Relaxed structures: Im-3m Ta(100) on P21 HfZrO4(001) [ferroelectric hafnia (100)]

5 cells of Ta(100) on 2 of HfZrO4(001), with [012] along [110]; the film is strained by −2.8% and −3.2% in the plane and +4.3% along its normal. The learned potential PET-MAD placed the film on the substrate, for up to three pairs of terminations. DFT then relaxed up to 6 Å on each side of the interface, with the rest of the substrate held and the rest of the film rigid, and the same atoms of each slab alone.

The interface (Hf16O64Ta35Zr16), relaxed in r2SCAN+rVV10:
131
Lattice="5.0394 5.0603 0 -5.0394 5.0603 0 0 0 46.08" pbc="T T F"
O 0.007 1.216 6.889
O 0.007 6.276 6.889
O -2.554 3.902 7.079
O 2.485 3.902 7.079
Hf 1.207 2.496 7.818
Hf 1.207 7.556 7.818
Hf -1.23 5.092 8.001
Hf 3.81 5.092 8.001
O -2.33 6.633 8.685
O 2.71 6.633 8.685
O 0.101 3.769 8.926
O 0.101 8.83 8.926
O 0.096 1.246 9.472
O 0.096 6.306 9.472
O -2.263 4.206 9.814
O 2.776 4.206 9.814
Zr -1.208 2.51 10.429
Zr -1.208 7.57 10.429
Zr -3.85 5.065 10.72
Zr 1.189 5.065 10.72
O -2.867 6.83 11.31
O 2.172 6.829 11.31
O -0.178 3.786 11.744
O -0.178 8.846 11.744
O -0.197 1.26 12.048
O -0.196 6.321 12.048
O -2.868 4.335 12.526
O 2.172 4.335 12.526
Hf 1.163 2.516 13.048
Hf 1.163 7.576 13.048
Hf -1.169 5.046 13.384
Hf 3.87 5.046 13.384
O -2.179 6.865 13.906
O 2.861 6.865 13.906
O 0.201 3.782 14.431
O 0.201 8.843 14.431
O 0.192 1.254 14.601
O 0.192 6.314 14.601
O -2.145 4.362 15.144
O 2.894 4.362 15.144
Zr -1.181 2.51 15.674
Zr -1.181 7.57 15.674
Zr -3.864 5.04 16.005
Zr 1.175 5.04 16.005
O -2.9 6.892 16.535
O 2.14 6.892 16.535
O -0.198 3.784 17.078
O -0.198 8.844 17.078
O -0.207 1.252 17.248
O -0.206 6.313 17.248
O -2.866 4.335 17.773
O 2.173 4.335 17.773
Hf 1.164 2.516 18.295
Hf 1.164 7.576 18.295
Hf -1.168 5.046 18.631
Hf 3.871 5.046 18.631
O -2.177 6.865 19.152
O 2.862 6.865 19.152
O 0.202 3.782 19.678
O 0.202 8.843 19.678
O 0.193 1.254 19.848
O 0.193 6.314 19.848
O -2.144 4.362 20.391
O 2.895 4.362 20.391
Zr -1.18 2.51 20.921
Zr -1.18 7.57 20.921
Zr -3.863 5.04 21.251
Zr 1.176 5.04 21.251
O -2.899 6.892 21.782
O 2.141 6.892 21.782
O -0.199 3.788 22.321
O -0.185 8.853 22.286
O -0.208 1.268 22.481
O -0.236 6.316 22.502
O 2.182 4.293 22.998
O -2.861 4.372 23.058
Hf 1.154 2.508 23.541
Hf 1.171 7.584 23.536
Hf 3.82 5.102 23.848
Hf -1.129 5.034 23.92
O 2.868 6.91 24.406
O -2.33 6.745 24.643
O 0.136 8.865 24.842
O 0.237 3.778 24.902
O 0.215 6.365 25.05
O 0.162 1.236 25.092
O 2.857 4.46 25.606
O -2.043 4.264 25.723
Zr -1.187 7.766 26.148
Zr -1.052 2.466 26.238
Zr -3.751 5.037 26.296
Zr 1.157 5.152 26.523
O 2.339 6.732 27.157
O -0.072 3.792 27.544
O -0.702 6.244 27.494
O 0.033 8.929 27.507
Ta 1.364 3.042 28.894
Ta -1.372 4.764 28.931
Ta -4.466 5.303 29.093
Ta -0.491 7.584 29.117
Ta 2.671 6.382 29.173
Ta -0.435 2.396 30.832
Ta -3.356 3.41 30.805
Ta 0.618 5.414 30.762
Ta 3.553 4.391 30.88
Ta -2.443 6.451 30.874
Ta -1.385 4.45 32.539
Ta 2.616 6.445 32.526
Ta -0.392 7.464 32.533
Ta 1.591 3.397 32.567
Ta -4.431 5.421 32.572
Ta -0.393 2.398 34.286
Ta 3.639 4.422 34.286
Ta 0.615 5.434 34.286
Ta -2.409 6.446 34.286
Ta 1.623 8.47 34.286
Ta 1.62 3.409 36.02
Ta -1.404 4.421 36.02
Ta -4.427 5.433 36.02
Ta 2.628 6.445 36.02
Ta -0.396 7.457 36.02
Ta -0.397 2.397 37.737
Ta 3.634 4.421 37.737
Ta 0.611 5.433 37.737
Ta -2.413 6.445 37.737
Ta 1.618 8.469 37.737
Ta 1.617 3.41 39.279
Ta -1.407 4.423 39.279
Ta -4.43 5.435 39.279
Ta 2.625 6.447 39.279
Ta -0.399 7.459 39.279

The strained slab of Im-3m Ta(100) alone (Ta35), relaxed in r2SCAN+rVV10:
35
Lattice="5.0394 5.0603 0 -5.0394 5.0603 0 0 0 23.04" pbc="T T F"
Ta 1.656 3.392 6.485
Ta -1.367 4.404 6.485
Ta -4.391 5.416 6.485
Ta 2.664 6.428 6.485
Ta -0.359 7.44 6.485
Ta -0.358 2.38 8.043
Ta 3.673 4.404 8.043
Ta 0.65 5.416 8.043
Ta -2.374 6.428 8.043
Ta 1.658 8.452 8.043
Ta 1.658 3.391 9.743
Ta -1.365 4.404 9.743
Ta -4.389 5.416 9.743
Ta 2.666 6.428 9.743
Ta -0.357 7.44 9.743
Ta -0.357 2.379 11.519
Ta 3.675 4.403 11.519
Ta 0.651 5.415 11.519
Ta -2.373 6.427 11.519
Ta 1.659 8.451 11.519
Ta 1.656 3.39 13.253
Ta -1.368 4.402 13.253
Ta -4.391 5.414 13.253
Ta 2.664 6.426 13.253
Ta -0.36 7.438 13.253
Ta -0.361 2.378 14.97
Ta 3.67 4.402 14.97
Ta 0.646 5.414 14.97
Ta -2.377 6.426 14.97
Ta 1.654 8.45 14.97
Ta 1.653 3.391 16.512
Ta -1.371 4.403 16.512
Ta -4.394 5.415 16.512
Ta 2.661 6.428 16.512
Ta -0.363 7.44 16.512

The interface (Hf16O64Ta35Zr16), relaxed in r2SCAN+rVV10:
131
Lattice="5.0394 5.0603 0 -5.0394 5.0603 0 0 0 46.08" pbc="T T F"
O -0.033 1.251 6.845
O -0.033 6.311 6.845
O -2.488 3.938 7.02
O 2.551 3.938 7.02
Zr -1.22 2.526 7.803
Zr -1.22 7.587 7.803
Zr -3.819 5.111 7.953
Zr 1.22 5.111 7.953
O -2.753 6.674 8.656
O 2.286 6.674 8.656
O -0.081 3.786 8.926
O -0.081 8.847 8.926
O -0.124 1.265 9.449
O -0.124 6.325 9.449
O -2.727 4.186 9.774
O 2.312 4.186 9.774
Hf 1.201 2.529 10.38
Hf 1.201 7.589 10.38
Hf -1.18 5.081 10.698
Hf 3.86 5.081 10.698
O -2.212 6.807 11.274
O 2.828 6.807 11.274
O 0.189 3.791 11.683
O 0.189 8.852 11.683
O 0.182 1.266 12
O 0.182 6.327 12
O -2.145 4.362 12.487
O 2.894 4.362 12.487
Zr -1.181 2.51 13.017
Zr -1.181 7.57 13.017
Zr -3.864 5.04 13.347
Zr 1.175 5.04 13.347
O -2.9 6.892 13.878
O 2.14 6.892 13.878
O -0.198 3.784 14.421
O -0.198 8.844 14.421
O -0.207 1.252 14.59
O -0.206 6.313 14.59
O -2.866 4.335 15.116
O 2.173 4.335 15.116
Hf 1.164 2.516 15.638
Hf 1.164 7.576 15.638
Hf -1.168 5.046 15.973
Hf 3.871 5.046 15.973
O -2.177 6.865 16.495
O 2.862 6.865 16.495
O 0.202 3.782 17.021
O 0.202 8.843 17.021
O 0.193 1.254 17.191
O 0.193 6.314 17.191
O -2.144 4.362 17.733
O 2.895 4.362 17.733
Zr -1.18 2.51 18.264
Zr -1.18 7.57 18.264
Zr -3.863 5.04 18.594
Zr 1.176 5.04 18.594
O -2.899 6.892 19.125
O 2.141 6.892 19.125
O -0.196 3.784 19.668
O -0.196 8.844 19.668
O -0.205 1.252 19.837
O -0.205 6.313 19.837
O -2.865 4.335 20.363
O 2.174 4.335 20.363
Hf 1.165 2.516 20.885
Hf 1.165 7.576 20.885
Hf -1.167 5.046 21.22
Hf 3.872 5.046 21.22
O -2.176 6.865 21.742
O 2.863 6.865 21.742
O 0.194 8.866 22.175
O 0.2 3.787 22.274
O 0.196 1.269 22.451
O 0.219 6.333 22.521
O -2.149 4.292 22.977
O 2.865 4.379 22.973
Zr -1.155 2.503 23.512
Zr -1.183 7.597 23.506
Zr -3.83 5.056 23.789
Zr 1.201 5.074 23.952
O -2.831 6.844 24.384
O -0.046 8.792 24.636
O 2.347 6.782 24.741
O -0.157 3.759 24.908
O -0.144 1.244 25.135
O -0.202 6.304 25.309
O -2.887 4.344 25.628
O 2.269 4.267 25.587
Hf 1.279 2.502 26.106
Hf 0.867 7.957 26.264
Hf -1.152 4.863 26.525
Hf 3.438 5.736 26.461
O -2.314 6.521 27.148
O -0.612 9.14 27.111
O 1.722 6.457 27.437
O 0.532 3.892 27.491
Ta -0.026 2.429 28.949
Ta -2.794 2.863 29.037
Ta 0.915 5.259 28.994
Ta -1.821 6.364 29.099
Ta -0.61 9.121 29.115
Ta 2.14 3.229 30.747
Ta -0.925 4.198 30.819
Ta -3.829 5.231 30.775
Ta 3.236 6.108 30.768
Ta 0.208 7.212 30.882
Ta 0.163 2.157 32.514
Ta -2.827 3.16 32.532
Ta 1.157 5.188 32.502
Ta -1.876 6.221 32.518
Ta -0.804 9.262 32.505
Ta 2.194 3.173 34.254
Ta -0.83 4.185 34.254
Ta -3.853 5.197 34.254
Ta 3.202 6.21 34.254
Ta 0.178 7.222 34.254
Ta 0.175 2.16 35.988
Ta -2.848 3.172 35.988
Ta 1.183 5.196 35.988
Ta -1.84 6.208 35.988
Ta -0.832 9.245 35.988
Ta 2.19 3.172 37.705
Ta -0.834 4.184 37.705
Ta -3.858 5.196 37.705
Ta 3.198 6.208 37.705
Ta 0.174 7.22 37.705
Ta 0.172 2.162 39.246
Ta -2.851 3.174 39.246
Ta 1.18 5.198 39.246
Ta -1.843 6.21 39.246
Ta -0.835 9.246 39.246
